Relaxed structures: P-4m2 InGaAs2(100) [zincblende (110)] on F-43m ZnTe(110)

1 cell of InGaAs2(100) on 1 of ZnTe(110), with [010] along [1-10]; the film is strained by +4.2% and +2.6% in the plane and −1.7% along its normal. The learned potential PET-MAD placed the film on the substrate, for up to three pairs of terminations. DFT then relaxed up to 6 Å on each side of the interface, with the rest of the substrate held and the rest of the film rigid, and the same atoms of each slab alone.

The interface (12 As, 6 Ga, 6 In, 9 Te and 9 Zn atoms), relaxed in r2SCAN+rVV10:
42
Lattice="4.303 0 0 0 6.0853 0 0 0 56" pbc="T T F"
Te 2.148 4.4 7.056
Zn 4.298 5.62 7.784
Zn 2.15 3.059 9.316
Te 4.3 1.528 9.421
Te 2.152 4.547 11.524
Zn 0.001 6.075 11.568
Te 0 1.521 13.691
Zn 2.151 3.043 13.691
Zn 0 0 15.842
Te 2.151 4.564 15.842
Te 0 1.521 17.994
Zn 2.151 3.043 17.994
Te 2.152 4.564 20.148
Zn 0 6.081 20.135
Te 4.302 1.514 22.281
Zn 2.151 3.037 22.298
Zn 4.301 0.083 24.506
Te 2.149 4.578 24.461
As 4.299 1.588 26.406
Ga 2.148 2.914 26.592
As 2.146 4.427 28.544
In 4.297 6.015 28.466
As 4.295 1.597 30.525
Ga 2.144 2.967 30.554
As 2.143 4.417 32.571
In 4.294 6.003 32.569
As 4.295 1.6 34.598
Ga 2.143 2.974 34.6
As 2.143 4.417 36.628
In 4.294 6.003 36.627
As 4.295 1.6 38.655
Ga 2.143 2.974 38.657
As 2.143 4.417 40.685
In 4.294 6.003 40.684
As 4.295 1.6 42.713
Ga 2.143 2.974 42.715
In 4.298 5.992 44.728
As 2.147 4.384 44.751
As 4.302 1.61 46.799
Ga 2.151 2.971 46.826
In 4.297 5.58 48.334
As 2.147 4.22 48.958

The strained slab of P-4m2 InGaAs2(100) [zincblende (110)] alone (12 As, 6 Ga and 6 In atoms), relaxed in r2SCAN+rVV10:
24
Lattice="4.303 0 0 0 6.0853 0 0 0 35.84" pbc="T T F"
As 4.291 1.491 6.553
Ga 2.139 2.561 7.305
In 4.292 6.022 8.72
As 2.141 4.442 8.88
As 4.293 1.577 10.834
Ga 2.141 2.957 10.896
As 2.14 4.412 12.898
In 4.291 5.999 12.897
As 4.293 1.595 14.925
Ga 2.14 2.969 14.927
As 2.14 4.412 16.955
In 4.291 5.999 16.954
As 4.293 1.595 18.983
Ga 2.14 2.969 18.984
As 2.14 4.412 21.013
In 4.291 5.999 21.011
As 4.293 1.595 23.04
Ga 2.14 2.969 23.042
As 2.144 4.38 25.078
In 4.295 5.988 25.055
As 4.299 1.605 27.126
Ga 2.148 2.967 27.154
In 4.294 5.575 28.661
As 2.144 4.215 29.285

The interface (12 As, 6 Ga, 6 In, 9 Te and 9 Zn atoms), relaxed in r2SCAN+rVV10:
42
Lattice="4.303 0 0 0 6.0853 0 0 0 56" pbc="T T F"
Te 2.148 4.4 6.961
Zn 4.298 5.62 7.689
Zn 2.15 3.059 9.222
Te 4.3 1.528 9.326
Te 2.152 4.547 11.43
Zn 0.001 6.075 11.473
Te 0 1.521 13.596
Zn 2.151 3.043 13.596
Zn 0 0 15.748
Te 2.151 4.564 15.748
Te 0 1.521 17.899
Zn 2.151 3.043 17.899
Te 2.141 4.577 20.029
Zn 4.293 0.011 20.061
Zn 2.133 3.034 22.149
Te 4.284 1.522 22.222
Te 2.123 4.607 24.262
Zn 4.274 0.072 24.459
As 4.267 1.407 26.491
In 2.115 2.934 26.564
As 2.11 4.718 28.496
Ga 4.261 6.08 28.512
As 4.256 1.43 30.542
In 2.104 3.022 30.529
As 2.102 4.702 32.565
Ga 4.253 6.076 32.567
As 4.253 1.433 34.595
In 2.101 3.02 34.594
As 2.102 4.702 36.622
Ga 4.253 6.076 36.624
As 4.253 1.433 38.652
In 2.101 3.02 38.651
As 2.102 4.702 40.679
Ga 4.253 6.076 40.681
As 4.253 1.433 42.71
In 2.101 3.02 42.708
Ga 4.256 6.062 44.715
As 2.105 4.678 44.766
As 4.261 1.455 46.727
In 2.111 3.041 46.888
Ga 4.256 5.682 48.317
As 2.107 4.597 49.055

The strained slab of P-4m2 InGaAs2(100) [zincblende (110)] alone (12 As, 6 Ga and 6 In atoms), relaxed in r2SCAN+rVV10:
24
Lattice="4.303 0 0 0 6.0853 0 0 0 35.84" pbc="T T F"
As 4.239 1.242 6.564
In 2.087 2.598 7.177
Ga 4.241 0.003 8.691
As 2.089 4.717 8.698
As 4.241 1.41 10.766
In 2.089 3.016 10.768
As 2.09 4.701 12.795
Ga 4.24 6.076 12.797
As 4.241 1.433 14.825
In 2.088 3.019 14.824
As 2.09 4.701 16.853
Ga 4.24 6.076 16.855
As 4.241 1.433 18.883
In 2.088 3.019 18.881
As 2.09 4.701 20.91
Ga 4.24 6.076 20.912
As 4.241 1.433 22.94
In 2.088 3.019 22.939
Ga 4.243 6.062 24.946
As 2.093 4.677 24.996
As 4.248 1.455 26.958
In 2.098 3.041 27.118
Ga 4.243 5.681 28.548
As 2.095 4.597 29.286
